Relaxed point defects in Zn2TeO5 (C2/c)

Each is one defect in a periodic cell, named by the atoms that it adds and removes. Nearby atoms may have rearranged, and its site needn't be the most stable one. Unless it was free, the lattice is the bulk crystal's, which may come from another functional.

O in place of one Te atom (O61Te11Zn24, charge -1, atomic moments summing to 2.5 μB), loosely relaxed in r2SCAN:
96
Lattice="-10.2842 0 -0.0788 -2.4881 7.7967 -6.7024 -2.4881 -7.7967 -6.7024" pbc="T T T"
O -13.592 0.676 -12.685
Zn -9.272 -0.069 -11.827
Zn -12.175 -0.1 -11.664
O -10.733 1.721 -11.723
O -5.649 -1.117 -11.57
O -12.875 -1.813 -11.029
O -7.715 0.726 -11.006
O -5.312 1.584 -10.455
O -5.356 -3.569 -10.279
O -10.454 -0.974 -10.335
Te -11.426 -2.61 -10.111
Te -6.245 -0.097 -10.097
Te -11.435 2.589 -10.072
O -12.347 0.929 -9.817
O -7.292 -1.656 -9.68
O -7.117 3.537 -9.734
O -9.942 1.845 -9.172
O -10.008 -3.406 -9.144
O -4.74 4.565 -9.124
O -4.814 -0.763 -9.044
Zn -10.661 -5.2 -8.55
Zn -3.236 -5.202 -8.515
Zn -10.606 0.094 -8.498
Zn -5.419 2.735 -8.545
Zn -10.515 5.275 -8.53
O -6.985 -4.336 -8.371
Zn -5.471 -2.539 -8.439
O -12.099 -1.778 -8.43
O -6.933 0.869 -8.436
O -12.083 3.432 -8.441
Zn -8.482 -2.529 -8.298
Zn -8.366 2.629 -8.332
Zn -3.276 0.069 -8.237
Zn -3.221 5.522 -8.199
O -3.933 -3.477 -7.661
O -3.95 1.856 -7.66
O -8.992 4.408 -7.703
O -9.138 -5.944 -7.562
O -9.1 -0.76 -7.618
O -11.807 5.82 -7.145
O -6.722 -6.824 -6.97
O -11.873 -4.361 -6.98
O -6.654 -1.661 -6.954
O -11.866 0.954 -7.023
O -6.585 3.582 -6.977
O -3.358 -7.492 -6.769
O -3.843 -6.232 -6.707
Te -7.63 -5.177 -6.694
Te -2.501 -2.693 -6.703
Te -7.59 -0.012 -6.745
Te -2.504 2.633 -6.704
Te -7.569 5.195 -6.741
O -3.44 -1.044 -6.454
O -8.514 1.653 -6.526
O -3.451 4.273 -6.488
O -8.559 6.81 -6.505
O -8.573 -3.541 -6.435
O -11.322 -1.921 -5.855
O -6.096 0.75 -5.862
O -6.155 -4.433 -5.754
O -11.356 3.398 -5.822
O -6.14 5.983 -5.794
Zn -11.826 -5.485 -5.249
Zn -11.901 -0.13 -5.226
Zn -6.746 2.501 -5.188
Zn -11.992 5.256 -5.175
Zn -6.837 -2.651 -5.116
O -8.246 -0.858 -5.058
O -3.24 1.747 -5.073
Zn -9.743 2.566 -5.108
O -8.264 4.338 -5.09
O -3.201 -3.508 -5.024
Zn -4.609 -0.111 -4.97
Zn -9.789 -2.668 -4.91
Zn -4.576 5.186 -4.914
Zn -4.624 -5.271 -4.848
O -10.382 0.802 -4.498
O -10.409 -4.482 -4.329
O -5.294 3.423 -4.283
O -5.275 -1.86 -4.238
O -7.913 1.662 -3.777
O -2.881 -0.901 -3.678
O -8.033 -3.535 -3.632
Te -3.756 -2.574 -3.363
Te -8.983 0.108 -3.403
Te -3.845 2.626 -3.382
O -9.912 3.576 -3.26
O -9.993 -1.519 -3.192
O -4.814 0.986 -3.098
O -7.536 -0.727 -2.468
O -2.376 1.811 -2.534
Zn -3.194 0.159 -1.854
O -9.596 1.109 -1.924
O -4.413 -1.693 -1.7
Zn -6.049 0.116 -1.582
O -1.691 -0.565 -0.792

O in place of one Te atom (O61Te11Zn24, charge -3, atomic moments summing to 0.9 μB), loosely relaxed in r2SCAN:
96
Lattice="-10.2842 0 -0.0788 -2.4881 7.7967 -6.7024 -2.4881 -7.7967 -6.7024" pbc="T T T"
Zn -12.971 -0.613 -12.8
Zn -9.473 -0.056 -11.777
O -10.669 1.782 -11.781
O -5.681 -1.169 -11.531
O -12.863 -1.737 -11.107
O -7.766 0.667 -11.006
O -5.38 1.562 -10.421
O -10.343 -1.077 -10.219
Te -11.486 -2.595 -10.12
Te -6.307 -0.143 -10.079
Te -11.412 2.567 -10.124
O -12.298 0.954 -9.79
O -7.098 3.544 -9.708
O -7.312 -1.722 -9.613
O -9.892 1.844 -9.236
O -10.204 -3.52 -9.059
O -4.718 4.588 -9.066
O -4.863 -0.774 -9.021
Zn -3.222 -5.129 -8.527
Zn -10.617 0.109 -8.547
Zn -5.406 2.768 -8.509
Zn -10.56 5.265 -8.524
O -6.791 -4.327 -8.376
Zn -5.562 -2.552 -8.42
Zn -8.68 -2.549 -8.377
O -12.214 -1.745 -8.447
Zn -3.25 0.051 -8.355
O -6.98 0.835 -8.426
O -12.025 3.42 -8.446
Zn -8.373 2.625 -8.325
Zn -3.041 5.59 -7.992
O -8.862 -5.869 -7.862
Zn -10.727 -5.452 -7.925
O -3.941 1.82 -7.713
O -8.962 4.423 -7.727
O -3.989 -3.427 -7.639
O -9.134 -0.781 -7.599
O -11.863 0.917 -7.055
O -6.623 -6.82 -6.959
O -11.618 5.887 -7.019
O -11.986 -4.319 -6.926
O -6.629 -1.633 -6.885
O -6.574 3.565 -6.941
Te -12.778 2.598 -6.837
O -3.877 -6.139 -6.697
Te -7.536 -5.163 -6.733
Te -2.55 -2.652 -6.686
Te -7.627 -0.025 -6.728
Te -7.552 5.186 -6.732
O -3.368 -7.389 -6.614
O -8.568 1.633 -6.558
O -8.553 -3.561 -6.511
O -3.487 4.205 -6.502
O -8.527 6.824 -6.545
O -3.462 -0.999 -6.415
O -10.89 -6.634 -6.239
O -11.328 -1.909 -5.873
O -6.1 -4.39 -5.752
O -6.144 0.774 -5.845
O -11.353 3.284 -5.831
O -6.153 6.004 -5.777
Zn -11.954 -0.116 -5.255
Zn -11.965 5.111 -5.163
Zn -6.806 -2.638 -5.089
O -3.261 1.731 -5.122
Zn -9.733 2.515 -5.056
Zn -6.766 2.514 -5.121
O -8.26 4.343 -5.09
Zn -11.799 -5.571 -5.049
O -3.209 -3.462 -4.989
O -8.277 -0.895 -5.045
Zn -4.648 -0.111 -4.993
Zn -9.776 -2.641 -4.91
Zn -4.584 5.167 -4.946
Zn -4.642 -5.313 -4.817
O -10.414 0.734 -4.512
O -10.399 -4.426 -4.291
O -5.261 -1.836 -4.177
O -5.294 3.426 -4.237
O -8.016 1.669 -3.858
O -8.015 -3.523 -3.65
O -2.829 -0.901 -3.636
O -2.837 4.213 -3.641
Te -9.001 0.119 -3.397
Te -3.799 2.612 -3.416
O -10.092 3.659 -3.359
Te -3.717 -2.56 -3.329
O -4.747 0.962 -3.159
O -9.959 -1.535 -3.123
O -2.313 1.798 -2.598
O -7.529 -0.674 -2.454
O -9.674 1.122 -1.96
Zn -3.072 0.166 -1.814
O -4.386 -1.675 -1.679
Zn -5.93 0.096 -1.687
O -1.571 -0.508 -0.75

O in place of one Te atom (O61Te11Zn24, charge +1, atomic moments summing to 2.6 μB), loosely relaxed in r2SCAN:
96
Lattice="-10.2842 0 -0.0788 -2.4881 7.7967 -6.7024 -2.4881 -7.7967 -6.7024" pbc="T T T"
O -13.606 0.66 -12.674
Zn -9.279 -0.06 -11.839
Zn -12.165 -0.101 -11.657
O -10.725 1.718 -11.731
O -5.678 -1.068 -11.624
O -12.879 -1.831 -11.046
O -7.714 0.752 -11.035
O -5.327 1.603 -10.458
O -5.378 -3.541 -10.313
O -10.465 -0.977 -10.342
Te -11.432 -2.614 -10.112
Te -6.259 -0.061 -10.097
Te -11.433 2.589 -10.081
O -12.347 0.924 -9.82
O -7.3 -1.637 -9.722
O -7.137 3.557 -9.717
O -9.947 1.85 -9.167
O -10.013 -3.404 -9.134
O -4.817 -0.771 -9.093
O -4.754 4.549 -9.139
Zn -10.652 -5.194 -8.546
Zn -3.223 -5.164 -8.51
Zn -10.611 0.091 -8.516
Zn -5.423 2.74 -8.533
Zn -10.506 5.255 -8.526
O -6.99 -4.316 -8.388
Zn -5.477 -2.535 -8.444
O -12.121 -1.789 -8.441
O -6.938 0.88 -8.439
O -12.111 3.43 -8.444
Zn -8.479 -2.528 -8.293
Zn -3.28 0.054 -8.25
Zn -8.386 2.647 -8.319
Zn -3.205 5.405 -8.239
O -3.953 -3.48 -7.666
O -3.961 1.832 -7.651
O -8.996 4.416 -7.675
O -9.136 -5.948 -7.574
O -9.099 -0.75 -7.629
O -11.831 5.798 -7.152
O -6.712 -6.819 -6.986
O -11.918 -4.391 -7.007
O -6.668 -1.655 -6.975
O -11.851 0.95 -7.019
O -6.58 3.589 -6.976
O -3.29 -7.581 -6.874
O -3.799 -6.382 -6.697
Te -7.628 -5.176 -6.705
Te -2.515 -2.695 -6.707
Te -7.597 -0.007 -6.745
Te -2.514 2.608 -6.706
Te -7.557 5.206 -6.738
O -3.448 -1.041 -6.462
O -8.511 1.666 -6.504
O -3.455 4.263 -6.486
O -8.543 6.825 -6.49
O -8.573 -3.543 -6.444
O -11.329 -1.939 -5.863
O -6.15 -4.423 -5.776
O -6.123 0.756 -5.836
O -11.362 3.399 -5.832
O -6.115 6 -5.808
Zn -11.826 -5.479 -5.243
Zn -11.905 -0.145 -5.235
Zn -6.784 2.521 -5.189
Zn -11.997 5.242 -5.183
Zn -6.835 -2.656 -5.119
O -8.266 -0.862 -5.055
O -3.227 1.747 -5.062
Zn -9.762 2.559 -5.112
O -8.241 4.339 -5.079
O -3.221 -3.513 -5.029
Zn -4.613 -0.103 -4.973
Zn -9.782 -2.683 -4.933
Zn -4.584 5.18 -4.908
Zn -4.67 -5.216 -4.793
O -10.395 0.8 -4.48
O -10.408 -4.487 -4.336
O -5.298 3.42 -4.301
O -5.286 -1.847 -4.241
O -2.879 -0.896 -3.678
O -7.927 1.656 -3.733
O -8.043 -3.527 -3.632
Te -3.768 -2.562 -3.364
Te -8.993 0.081 -3.408
Te -3.846 2.632 -3.382
O -9.91 3.556 -3.273
O -10.018 -1.527 -3.194
O -4.807 0.994 -3.099
O -2.37 1.84 -2.507
O -7.565 -0.729 -2.441
Zn -3.197 0.163 -1.866
O -9.626 1.094 -1.903
O -4.418 -1.68 -1.701
Zn -6.047 0.108 -1.583
O -1.657 -0.625 -0.843

Zn in place of one O atom (O59Te12Zn25, charge +2), loosely relaxed in r2SCAN:
96
Lattice="-10.2842 0 -0.0788 -2.4881 7.7967 -6.7024 -2.4881 -7.7967 -6.7024" pbc="T T T"
O -13.924 0.725 -12.405
O -5.693 -0.962 -11.774
Zn -9.294 -0.046 -11.765
O -10.771 1.718 -11.797
Zn -12.319 -0.151 -11.671
O -7.768 0.839 -11.05
O -13.044 -1.833 -10.961
O -10.665 -0.864 -10.377
O -5.419 -3.556 -10.34
Te -11.539 -2.564 -10.105
Te -11.344 2.604 -10.128
Te -6.217 0.163 -10.03
O -12.573 1.118 -9.92
Zn -4.056 2.347 -9.899
O -7.198 3.414 -9.878
O -7.218 -1.492 -9.775
O -9.966 -3.267 -9.306
O -9.97 1.777 -9.174
O -4.748 4.201 -9.183
O -4.798 -0.791 -9.072
Zn -10.618 -5.037 -8.801
O -7.119 -4.339 -8.497
Zn -5.491 -2.495 -8.48
Zn -10.582 0.028 -8.47
O -12.067 3.477 -8.488
Zn -10.61 5.305 -8.489
Zn -8.421 -2.483 -8.385
O -12.137 -1.717 -8.402
O -7.09 0.877 -8.36
Zn -8.332 2.614 -8.356
Zn -3.265 5.332 -8.372
Zn -3.346 -5.141 -8.342
Zn -3.291 -0.064 -8.165
O -3.907 1.856 -7.805
O -9.102 4.388 -7.732
O -3.975 -3.389 -7.611
O -9.147 -0.847 -7.578
O -9.309 -5.911 -7.548
Zn -5.145 3.305 -7.41
O -11.817 -4.222 -7.224
O -6.84 -6.865 -7.107
O -11.832 0.895 -7.079
O -11.881 6.135 -7.053
O -6.71 -1.676 -6.965
O -6.866 3.53 -6.852
Te -7.652 -5.178 -6.802
Te -12.69 2.556 -6.824
Te -2.516 -2.659 -6.66
Te -7.659 -0.02 -6.735
Te -7.757 5.224 -6.707
Te -2.579 7.768 -6.685
O -3.527 4.123 -6.55
O -3.526 -6.196 -6.547
O -8.665 -3.6 -6.501
O -8.724 6.843 -6.548
O -8.642 1.589 -6.444
O -3.433 -1.002 -6.34
Zn -10.738 -5.326 -6.113
O -6.179 -4.425 -5.926
O -11.327 3.392 -5.865
O -11.335 -1.907 -5.822
O -6.165 0.743 -5.833
O -6.298 5.967 -5.745
Zn -6.79 -2.688 -5.162
Zn -12.048 5.144 -5.168
Zn -4.62 -5.272 -5.129
Zn -12.003 -0.163 -5.127
O -3.156 1.692 -5.11
Zn -6.87 2.441 -5.09
O -8.479 4.38 -5.089
O -3.171 -3.564 -5.04
Zn -9.722 -2.607 -5.026
O -8.303 -0.9 -5.044
Zn -9.804 2.493 -5.027
Zn -4.72 -0.18 -4.932
Zn -4.718 5.272 -4.798
O -10.412 -4.455 -4.382
O -5.287 3.375 -4.422
O -10.467 0.738 -4.307
O -5.29 -1.918 -4.218
O -7.958 -3.561 -3.689
O -8.022 1.609 -3.688
O -2.847 -1.095 -3.545
Te -3.816 -2.73 -3.352
Te -8.988 -0.023 -3.398
Te -3.857 2.585 -3.448
O -9.9 -1.686 -3.177
O -4.84 0.956 -3.184
O -9.917 3.534 -3.166
O -7.501 -0.756 -2.492
O -2.427 1.824 -2.478
Zn -3.047 0.05 -1.801
O -9.622 0.836 -1.724
O -4.387 -1.87 -1.643
Zn -6.031 0.144 -1.627
O -1.527 -0.809 -0.951

Zn in place of one O atom (O59Te12Zn25, charge +4), loosely relaxed in r2SCAN:
96
Lattice="-10.2842 0 -0.0788 -2.4881 7.7967 -6.7024 -2.4881 -7.7967 -6.7024" pbc="T T T"
Te -5.076 0.029 -13.367
O -13.967 0.755 -12.335
Zn -9.36 -0.048 -11.87
O -10.693 1.703 -11.781
O -5.781 -0.921 -11.697
Zn -12.332 -0.139 -11.665
O -7.708 0.842 -11.065
O -13.077 -1.794 -10.918
O -10.66 -0.868 -10.395
O -5.446 -3.533 -10.331
Te -11.55 -2.565 -10.121
Te -11.249 2.605 -10.13
Te -6.563 -0.202 -10.026
O -12.534 1.149 -9.919
O -7.131 3.398 -9.89
O -7.494 -1.762 -9.831
Zn -3.777 2.618 -9.738
O -10.004 -3.301 -9.321
O -4.953 -0.661 -9.184
O -9.912 1.744 -9.164
O -4.73 4.257 -9.137
Zn -10.641 -5.061 -8.79
O -7.102 -4.357 -8.486
Zn -10.602 0.01 -8.468
O -7.111 0.813 -8.481
O -12.071 3.463 -8.498
Zn -10.644 5.314 -8.455
Zn -3.338 -5.12 -8.357
Zn -5.5 -2.568 -8.43
O -12.147 -1.683 -8.421
Zn -8.322 2.657 -8.369
Zn -8.557 -2.596 -8.262
Zn -3.275 5.408 -8.331
Zn -3.306 -0.063 -8.221
O -3.903 1.844 -7.815
O -9.115 4.402 -7.741
O -3.954 -3.366 -7.629
O -9.136 -0.85 -7.59
O -9.295 -5.903 -7.516
Zn -5.166 3.266 -7.404
O -11.803 -4.193 -7.223
O -6.805 -6.87 -7.091
O -11.808 0.904 -7.065
O -6.694 -1.682 -7.013
O -11.93 6.165 -6.973
O -6.883 3.526 -6.862
Te -7.622 -5.186 -6.792
Te -12.677 2.547 -6.815
Te -2.497 -2.625 -6.673
Te -7.665 -0.05 -6.72
Te -7.769 5.229 -6.72
O -3.544 4.112 -6.552
O -3.524 -6.143 -6.519
O -8.626 -3.597 -6.462
O -8.607 1.578 -6.482
O -8.708 6.865 -6.54
O -3.467 -0.987 -6.405
Zn -10.75 -5.315 -6.102
O -6.153 -4.423 -5.919
O -6.144 0.742 -5.912
O -11.321 3.407 -5.872
O -11.324 -1.853 -5.844
O -6.293 5.961 -5.768
Zn -4.554 -5.181 -5.134
Zn -6.774 -2.695 -5.143
Zn -11.989 -0.128 -5.113
O -3.143 1.686 -5.109
Zn -6.893 2.408 -5.106
O -8.514 4.393 -5.111
Zn -12.024 5.127 -5.137
O -3.125 -3.526 -5.037
Zn -9.728 -2.565 -5.019
O -8.269 -0.917 -5.035
Zn -4.709 -0.169 -4.959
Zn -9.798 2.499 -5.039
Zn -4.739 5.088 -4.978
O -10.298 -4.422 -4.42
O -5.295 3.286 -4.43
O -10.431 0.742 -4.314
O -5.266 -1.91 -4.237
O -8 1.596 -3.678
O -7.877 -3.561 -3.642
O -2.814 -1.083 -3.546
Te -3.799 -2.702 -3.354
Te -8.977 -0.02 -3.378
Te -3.85 2.566 -3.436
O -4.811 0.925 -3.172
O -9.94 3.537 -3.187
O -9.887 -1.685 -3.149
O -7.512 -0.757 -2.455
O -2.406 1.829 -2.481
Zn -3.05 0.054 -1.816
O -4.393 -1.868 -1.657
O -9.625 0.854 -1.701
Zn -6.031 0.161 -1.641
O -1.551 -0.766 -0.883

Zn in place of one O atom (O59Te12Zn25, charge +3, atomic moments summing to 0.8 μB), loosely relaxed in r2SCAN:
96
Lattice="-10.2842 0 -0.0788 -2.4881 7.7967 -6.7024 -2.4881 -7.7967 -6.7024" pbc="T T T"
Te -5.072 -0.009 -13.377
O -13.962 0.751 -12.354
O -5.739 -0.963 -11.756
Zn -9.346 -0.05 -11.834
O -10.74 1.709 -11.796
Zn -12.335 -0.141 -11.671
O -7.787 0.838 -11.068
O -13.06 -1.812 -10.941
O -10.667 -0.862 -10.386
O -5.431 -3.546 -10.338
Te -11.546 -2.562 -10.11
Te -11.287 2.61 -10.133
Te -6.387 0.003 -10.038
O -12.551 1.14 -9.916
O -7.162 3.393 -9.886
O -7.322 -1.605 -9.791
Zn -3.873 2.506 -9.793
O -9.984 -3.278 -9.312
O -9.935 1.762 -9.176
O -4.739 4.221 -9.157
O -4.856 -0.73 -9.107
Zn -10.629 -5.043 -8.797
O -7.12 -4.352 -8.502
Zn -5.5 -2.517 -8.475
Zn -10.586 0.022 -8.473
O -12.057 3.472 -8.494
Zn -10.619 5.314 -8.474
O -12.147 -1.701 -8.408
O -7.115 0.849 -8.404
Zn -8.325 2.632 -8.353
Zn -3.262 5.361 -8.355
Zn -3.344 -5.128 -8.343
Zn -8.48 -2.536 -8.322
Zn -3.292 -0.06 -8.175
O -3.907 1.86 -7.804
O -9.111 4.391 -7.735
O -3.976 -3.367 -7.621
O -9.149 -0.85 -7.578
O -9.309 -5.913 -7.537
Zn -5.146 3.305 -7.38
O -11.828 -4.218 -7.225
O -6.829 -6.87 -7.109
O -11.824 0.897 -7.081
O -6.709 -1.683 -6.987
O -11.887 6.154 -7.016
O -6.875 3.526 -6.855
Te -7.643 -5.183 -6.807
Te -12.675 2.554 -6.819
Te -2.511 -2.646 -6.664
Te -7.667 -0.035 -6.726
Te -7.765 5.222 -6.713
O -3.519 4.126 -6.551
O -3.538 -6.184 -6.538
O -8.658 -3.605 -6.497
O -8.632 1.583 -6.452
O -8.718 6.851 -6.545
O -3.441 -0.992 -6.356
Zn -10.74 -5.317 -6.112
O -6.171 -4.43 -5.929
O -6.161 0.739 -5.863
O -11.316 3.396 -5.865
O -11.33 -1.894 -5.83
O -6.299 5.962 -5.758
Zn -6.771 -2.69 -5.164
Zn -12.032 5.135 -5.16
Zn -4.592 -5.242 -5.136
Zn -11.994 -0.158 -5.118
O -3.142 1.691 -5.112
Zn -6.882 2.426 -5.095
O -8.497 4.388 -5.096
O -3.154 -3.554 -5.039
Zn -9.713 -2.584 -5.027
O -8.292 -0.908 -5.038
Zn -9.799 2.493 -5.021
Zn -4.716 -0.175 -4.942
Zn -4.735 5.192 -4.869
O -10.345 -4.432 -4.405
O -5.286 3.333 -4.439
O -10.457 0.736 -4.303
O -5.278 -1.917 -4.225
O -7.915 -3.555 -3.679
O -8.022 1.608 -3.685
O -2.831 -1.099 -3.542
Te -3.81 -2.725 -3.35
Te -8.985 -0.021 -3.387
Te -3.851 2.576 -3.449
O -9.892 -1.687 -3.164
O -4.825 0.942 -3.187
O -9.93 3.54 -3.172
O -7.503 -0.753 -2.479
O -2.418 1.828 -2.478
Zn -3.041 0.051 -1.811
O -9.622 0.844 -1.708
O -4.393 -1.876 -1.65
Zn -6.023 0.147 -1.637
O -1.532 -0.796 -0.929

Zn in place of one Te atom (O60Te11Zn25, charge -4), loosely relaxed in r2SCAN:
96
Lattice="-10.2842 0 -0.0788 -2.4881 7.7967 -6.7024 -2.4881 -7.7967 -6.7024" pbc="T T T"
O -13.631 0.768 -12.696
Zn -9.28 -0.098 -11.866
Zn -12.341 -0.11 -11.764
O -10.767 1.739 -11.761
O -5.653 -1.035 -11.601
O -12.898 -1.849 -11.032
O -7.772 0.733 -10.956
O -10.457 -0.994 -10.369
O -5.344 -3.573 -10.325
O -5.292 1.551 -10.247
Te -11.442 -2.614 -10.115
Te -6.268 -0.078 -10.093
Te -11.483 2.585 -10.106
O -7.188 3.537 -9.861
O -12.349 0.906 -9.826
O -7.294 -1.671 -9.716
O -9.985 -3.405 -9.201
O -9.975 1.848 -9.205
O -4.792 4.493 -9.143
O -4.863 -0.804 -9.03
Zn -10.714 -5.187 -8.503
Zn -5.504 -2.566 -8.458
O -12.08 -1.687 -8.456
Zn -10.635 0.089 -8.54
Zn -5.411 2.697 -8.547
O -12.146 3.384 -8.452
Zn -10.618 5.319 -8.453
O -6.941 -4.296 -8.374
O -6.991 0.85 -8.409
Zn -8.382 2.632 -8.4
Zn -8.504 -2.511 -8.323
Zn -3.31 0.067 -8.311
Zn -3.309 -5.245 -8.145
Zn -3.276 5.475 -8.148
O -9.064 -5.906 -7.721
O -3.907 -3.352 -7.658
O -9.041 4.389 -7.724
O -9.126 -0.756 -7.641
O -3.97 1.785 -7.613
O -11.86 5.925 -7.163
O -6.698 -6.801 -6.966
O -11.717 -4.133 -7.033
O -6.697 -1.65 -6.956
O -11.826 0.957 -7.026
O -6.636 3.543 -7.012
Te -12.749 -2.586 -6.784
Te -7.607 5.17 -6.765
Te -7.652 -5.17 -6.72
Te -7.63 0 -6.741
Te -2.51 2.587 -6.699
O -8.622 -3.543 -6.472
O -3.433 -0.957 -6.459
O -8.562 1.651 -6.529
O -3.542 4.133 -6.452
O -8.562 6.801 -6.519
O -3.4 -5.925 -6.322
O -11.289 -1.785 -5.871
O -6.218 -4.389 -5.761
O -6.133 0.756 -5.844
O -11.351 3.352 -5.827
O -6.196 5.906 -5.763
Zn -11.984 -5.476 -5.338
Zn -11.947 5.245 -5.341
Zn -11.949 -0.066 -5.173
Zn -6.754 2.512 -5.162
Zn -6.877 -2.632 -5.085
O -8.269 -0.851 -5.075
O -8.318 4.296 -5.11
Zn -4.641 -5.319 -5.031
O -3.114 -3.384 -5.033
O -3.179 1.687 -5.028
Zn -9.754 2.566 -5.027
Zn -4.545 5.188 -4.982
Zn -9.848 -2.696 -4.937
Zn -4.624 -0.089 -4.944
O -10.396 0.805 -4.455
O -10.467 -4.493 -4.342
O -5.285 -1.848 -4.279
O -5.274 3.406 -4.283
O -7.964 1.671 -3.769
O -2.91 -0.906 -3.658
O -8.071 -3.536 -3.623
Te -3.777 -2.585 -3.379
Te -8.991 0.079 -3.393
Te -3.816 2.614 -3.369
O -9.967 -1.55 -3.237
O -9.915 3.573 -3.159
O -4.802 0.994 -3.116
O -7.488 -0.733 -2.529
O -2.361 1.849 -2.452
O -9.606 1.035 -1.884
O -4.492 -1.739 -1.723
Zn -2.918 0.11 -1.721
Zn -5.979 0.099 -1.618
O -1.63 -0.769 -0.788
Zn -0.001 0 0

Zn in place of one Te atom (O60Te11Zn25, charge -3, atomic moments summing to 0.9 μB), loosely relaxed in r2SCAN:
96
Lattice="-10.2842 0 -0.0788 -2.4881 7.7967 -6.7024 -2.4881 -7.7967 -6.7024" pbc="T T T"
O -13.672 0.739 -12.69
Zn -9.281 -0.097 -11.852
Zn -12.321 -0.107 -11.755
O -10.785 1.729 -11.764
O -5.656 -1.022 -11.608
O -12.899 -1.842 -11.032
O -7.762 0.734 -10.965
O -10.467 -0.985 -10.368
O -5.346 -3.572 -10.316
O -5.297 1.558 -10.267
Te -11.442 -2.611 -10.116
Te -6.27 -0.078 -10.086
Te -11.481 2.592 -10.1
O -7.185 3.533 -9.853
O -12.363 0.917 -9.837
O -7.296 -1.669 -9.722
O -9.986 -3.398 -9.198
O -9.98 1.852 -9.2
O -4.791 4.498 -9.136
O -4.859 -0.802 -9.033
Zn -10.695 -5.185 -8.521
O -12.085 -1.699 -8.451
Zn -10.633 0.09 -8.535
Zn -5.422 2.697 -8.545
O -6.943 -4.307 -8.375
Zn -5.496 -2.567 -8.449
O -6.987 0.854 -8.413
Zn -8.393 2.647 -8.386
O -12.138 3.427 -8.449
Zn -10.638 5.343 -8.438
Zn -8.495 -2.515 -8.317
Zn -3.309 0.071 -8.302
Zn -3.283 -5.24 -8.202
Zn -3.283 5.453 -8.179
O -9.07 -5.922 -7.701
O -9.058 4.413 -7.725
O -3.909 -3.382 -7.646
O -9.125 -0.758 -7.639
O -3.965 1.803 -7.621
O -11.886 6.009 -7.116
O -6.69 -6.812 -6.962
O -11.733 -4.167 -7.03
O -6.697 -1.652 -6.959
O -11.828 0.969 -7.03
O -6.652 3.552 -7.02
Te -12.75 -2.601 -6.783
Te -7.615 5.181 -6.765
Te -7.644 -5.18 -6.719
Te -7.63 0 -6.741
Te -2.509 2.601 -6.701
O -8.608 -3.552 -6.465
O -3.431 -0.969 -6.454
O -8.562 1.652 -6.525
O -3.526 4.167 -6.454
O -8.569 6.812 -6.523
O -3.373 -6.009 -6.369
O -11.295 -1.803 -5.863
O -6.201 -4.413 -5.76
O -6.134 0.757 -5.845
O -11.349 3.383 -5.838
O -6.189 5.923 -5.783
Zn -11.976 -5.453 -5.306
Zn -11.976 5.24 -5.283
Zn -11.95 -0.07 -5.182
Zn -6.763 2.514 -5.168
Zn -6.866 -2.647 -5.098
O -8.272 -0.855 -5.071
O -8.316 4.307 -5.11
Zn -4.621 -5.342 -5.047
O -3.122 -3.428 -5.036
O -3.175 1.7 -5.033
Zn -9.762 2.568 -5.037
Zn -4.564 5.185 -4.964
Zn -9.837 -2.697 -4.939
Zn -4.625 -0.09 -4.949
O -10.401 0.803 -4.452
O -10.468 -4.498 -4.349
O -5.28 -1.852 -4.284
O -5.273 3.398 -4.287
O -7.963 1.67 -3.763
O -8.075 -3.533 -3.632
O -2.897 -0.917 -3.648
Te -3.778 -2.592 -3.384
Te -8.989 0.079 -3.4
Te -3.817 2.611 -3.369
O -9.963 -1.558 -3.217
O -9.913 3.572 -3.169
O -4.792 0.985 -3.116
O -7.497 -0.734 -2.52
O -2.36 1.843 -2.452
O -9.603 1.022 -1.877
O -4.474 -1.729 -1.721
Zn -2.937 0.107 -1.729
Zn -5.978 0.098 -1.633
O -1.586 -0.74 -0.794
Zn -10.283 0 -0.079
